Relaxed structures: P42/mnm MoO2(101) on Fm-3m Ca(110)

4 cells of MoO2(101) on 5 of Ca(110), with [10-1] along [001]; the film is strained by +0.0% and −0.9% in the plane and +0.4% along its normal. The learned potential PET-MAD placed the film on the substrate, for up to three pairs of terminations. DFT then relaxed up to 6 Å on each side of the interface, with the rest of the substrate held and the rest of the film rigid, and the same atoms of each slab alone.

The interface (30 Ca, 40 Mo and 80 O atoms), relaxed in r2SCAN+rVV10:
150
Lattice="0 5.555 0 -19.6399 0 0 0 0 34.56" pbc="T T F"
Ca -17.682 2.772 6.513
Ca -13.754 2.772 6.513
Ca -9.826 2.772 6.513
Ca -5.898 2.772 6.513
Ca -1.97 2.772 6.513
Ca -15.713 5.55 8.404
Ca -11.785 5.55 8.404
Ca -7.857 5.55 8.404
Ca -3.929 5.55 8.404
Ca -0.001 5.55 8.404
Ca -17.67 2.779 10.338
Ca -13.742 2.779 10.338
Ca -9.814 2.779 10.338
Ca -5.886 2.779 10.338
Ca -1.958 2.779 10.338
Ca -4.155 5.452 12.05
Ca -0.187 5.252 12.133
Ca -15.592 0.243 12.205
Ca -11.697 0.157 12.327
Ca -7.832 0.101 12.402
Ca -2.987 2.609 13.973
Ca -19.117 1.624 14.917
Ca -13.082 3.599 15.105
Ca -16.87 4.253 15.051
Ca -6.619 2.961 15.203
O -7.905 1.398 15.895
O -2.726 1.744 15.897
Ca -9.524 0 16.061
Ca -4.388 0.058 16.066
O -17.67 0.566 16.108
O -18.28 3.319 16.36
Ca -15.025 0.956 16.612
Ca -0.981 3.664 16.637
O -7.779 4.191 16.797
O -5.36 1.941 16.918
O -13.166 2.278 16.935
O -13.304 4.988 16.979
O -0.368 1.618 17.087
O -2.966 4.386 17.116
O -10.314 2.106 17.208
O -16.109 4.684 17.444
Mo -6.945 0.791 17.62
Mo -2.046 0.839 17.69
Mo -8.454 2.627 17.712
Mo -3.676 2.62 17.749
Mo -11.872 0.979 17.808
Mo -18.041 1.767 17.761
Mo -14.643 3.625 17.817
Mo -18.047 4.931 17.789
Ca -11.716 3.759 18.155
O -16.005 2.161 18.29
O -0.51 4.985 18.34
O -10.301 5.338 18.269
O -5.514 5.26 18.39
O -18.276 3.349 19.24
O -12.957 0.372 19.345
O -8.011 0.408 19.427
O -3.145 0.391 19.425
O -18.028 0.546 19.433
O -13.544 3.145 19.428
O -3.813 3.234 19.541
O -8.675 3.271 19.503
Mo -2.293 2.016 20.188
Mo -16.878 2.078 20.211
Mo -7.165 2.069 20.199
Mo -19.467 4.817 20.234
Mo -14.438 4.799 20.208
Mo -9.524 4.939 20.192
Mo -4.701 4.923 20.181
Mo -12.088 1.966 20.254
O -11.058 3.684 20.601
O -15.524 0.848 20.71
O -1.19 3.607 20.702
O -6.145 3.717 20.706
O -10.611 0.905 20.785
O -0.854 0.852 20.775
O -5.693 0.968 20.77
O -15.851 3.638 20.788
O -8.137 1.633 21.845
O -17.985 1.66 21.816
O -18.365 4.426 21.823
O -13.437 4.442 21.841
O -8.552 4.414 21.849
O -3.635 4.436 21.833
O -3.24 1.647 21.868
O -13.092 1.655 21.899
Mo -19.403 0.471 22.42
Mo -14.493 0.471 22.42
Mo -9.583 0.471 22.42
Mo -4.673 0.471 22.42
Mo -16.948 3.246 22.42
Mo -12.038 3.246 22.42
Mo -7.128 3.246 22.42
Mo -2.218 3.246 22.42
O -15.443 2.145 23.157
O -10.533 2.145 23.157
O -5.623 2.145 23.157
O -0.714 2.145 23.157
O -15.997 4.921 23.156
O -11.087 4.921 23.156
O -6.177 4.921 23.156
O -1.267 4.921 23.156
O -18.442 0.488 24.208
O -13.532 0.488 24.208
O -8.623 0.488 24.208
O -3.712 0.488 24.208
O -17.907 3.264 24.208
O -12.997 3.264 24.208
O -8.087 3.264 24.208
O -3.177 3.264 24.208
Mo -19.339 2.163 24.961
Mo -14.429 2.163 24.961
Mo -9.519 2.163 24.961
Mo -4.609 2.163 24.961
Mo -17.012 4.94 24.964
Mo -12.102 4.94 24.964
Mo -7.192 4.94 24.964
Mo -2.282 4.94 24.964
O -15.893 0.966 25.512
O -10.983 0.966 25.512
O -6.073 0.966 25.512
O -1.163 0.966 25.512
O -15.547 3.745 25.516
O -10.637 3.745 25.516
O -5.727 3.745 25.516
O -0.817 3.745 25.516
O -18.325 1.788 26.687
O -13.415 1.788 26.687
O -8.505 1.788 26.687
O -3.595 1.788 26.687
O -18.027 4.567 26.688
O -13.117 4.567 26.688
O -8.207 4.567 26.688
O -3.297 4.567 26.688
Mo -16.791 0.542 27.136
Mo -11.881 0.542 27.136
Mo -6.971 0.542 27.136
Mo -2.062 0.542 27.136
Mo -19.554 3.318 27.137
Mo -14.644 3.318 27.137
Mo -9.735 3.318 27.137
Mo -4.824 3.318 27.137
O -15.846 2.119 27.879
O -10.936 2.119 27.879
O -6.026 2.119 27.879
O -1.116 2.119 27.879
O -15.594 4.899 27.877
O -10.684 4.899 27.877
O -5.774 4.899 27.877
O -0.864 4.899 27.877

The strained slab of P42/mnm MoO2(101) alone (40 Mo and 80 O atoms), relaxed in r2SCAN+rVV10:
120
Lattice="0 5.555 0 -19.6399 0 0 0 0 24" pbc="T T F"
O -17.997 1.851 6.688
O -13.088 1.851 6.688
O -8.177 1.851 6.688
O -3.268 1.851 6.688
O -17.842 4.629 6.688
O -12.931 4.629 6.689
O -8.022 4.629 6.688
O -3.112 4.629 6.688
Mo -16.779 0.487 7.227
Mo -11.868 0.487 7.227
Mo -6.959 0.487 7.226
Mo -2.049 0.487 7.227
Mo -19.061 3.265 7.226
Mo -14.151 3.265 7.226
Mo -9.241 3.265 7.226
Mo -4.331 3.265 7.226
O -15.691 2.336 7.865
O -10.781 2.336 7.865
O -5.87 2.337 7.866
O -0.961 2.336 7.865
O -15.239 5.113 7.865
O -10.329 5.113 7.865
O -5.419 5.114 7.866
O -0.509 5.114 7.865
O -17.665 0.611 8.958
O -12.755 0.611 8.958
O -7.845 0.611 8.958
O -2.935 0.611 8.958
O -18.175 3.389 8.958
O -13.265 3.389 8.958
O -8.355 3.389 8.958
O -3.445 3.389 8.958
Mo -16.693 2.281 9.714
Mo -11.783 2.281 9.714
Mo -6.873 2.281 9.714
Mo -1.963 2.282 9.714
Mo -19.147 5.059 9.715
Mo -14.237 5.059 9.715
Mo -9.327 5.059 9.715
Mo -4.417 5.059 9.715
O -15.277 1.095 10.267
O -10.367 1.095 10.267
O -5.457 1.094 10.267
O -0.547 1.095 10.267
O -15.653 3.872 10.267
O -10.743 3.872 10.267
O -5.833 3.872 10.267
O -0.923 3.872 10.267
O -17.734 1.828 11.343
O -12.824 1.828 11.343
O -7.914 1.828 11.343
O -3.004 1.828 11.343
O -18.106 4.606 11.344
O -13.196 4.606 11.344
O -8.286 4.606 11.344
O -3.376 4.606 11.344
Mo -19.147 0.64 11.913
Mo -14.237 0.64 11.913
Mo -9.328 0.64 11.913
Mo -4.418 0.64 11.913
Mo -16.692 3.415 11.913
Mo -11.783 3.415 11.913
Mo -6.873 3.415 11.913
Mo -1.963 3.415 11.913
O -15.188 2.314 12.65
O -10.278 2.314 12.65
O -5.368 2.314 12.65
O -0.458 2.314 12.65
O -15.741 5.09 12.648
O -10.831 5.09 12.648
O -5.921 5.09 12.648
O -1.011 5.09 12.648
O -18.187 0.657 13.7
O -13.277 0.657 13.7
O -8.367 0.657 13.7
O -3.457 0.657 13.7
O -17.651 3.433 13.701
O -12.741 3.433 13.701
O -7.831 3.433 13.701
O -2.921 3.433 13.701
Mo -19.083 2.333 14.454
Mo -14.173 2.333 14.454
Mo -9.263 2.333 14.454
Mo -4.353 2.333 14.454
Mo -16.756 5.109 14.457
Mo -11.846 5.109 14.457
Mo -6.936 5.109 14.457
Mo -2.026 5.109 14.457
O -15.637 1.135 15.005
O -10.727 1.135 15.005
O -5.817 1.135 15.005
O -0.907 1.135 15.005
O -15.291 3.914 15.008
O -10.381 3.914 15.008
O -5.471 3.914 15.008
O -0.561 3.914 15.008
O -18.069 1.958 16.179
O -13.159 1.958 16.179
O -8.249 1.958 16.179
O -3.339 1.958 16.179
O -17.772 4.736 16.181
O -12.862 4.736 16.181
O -7.952 4.736 16.181
O -3.042 4.736 16.181
Mo -16.536 0.711 16.628
Mo -11.626 0.711 16.628
Mo -6.716 0.711 16.628
Mo -1.806 0.711 16.628
Mo -19.299 3.487 16.629
Mo -14.389 3.487 16.629
Mo -9.479 3.487 16.629
Mo -4.569 3.487 16.629
O -15.59 2.289 17.372
O -10.68 2.289 17.372
O -5.77 2.289 17.372
O -0.86 2.289 17.372
O -15.338 5.068 17.37
O -10.428 5.068 17.37
O -5.518 5.068 17.37
O -0.608 5.068 17.37
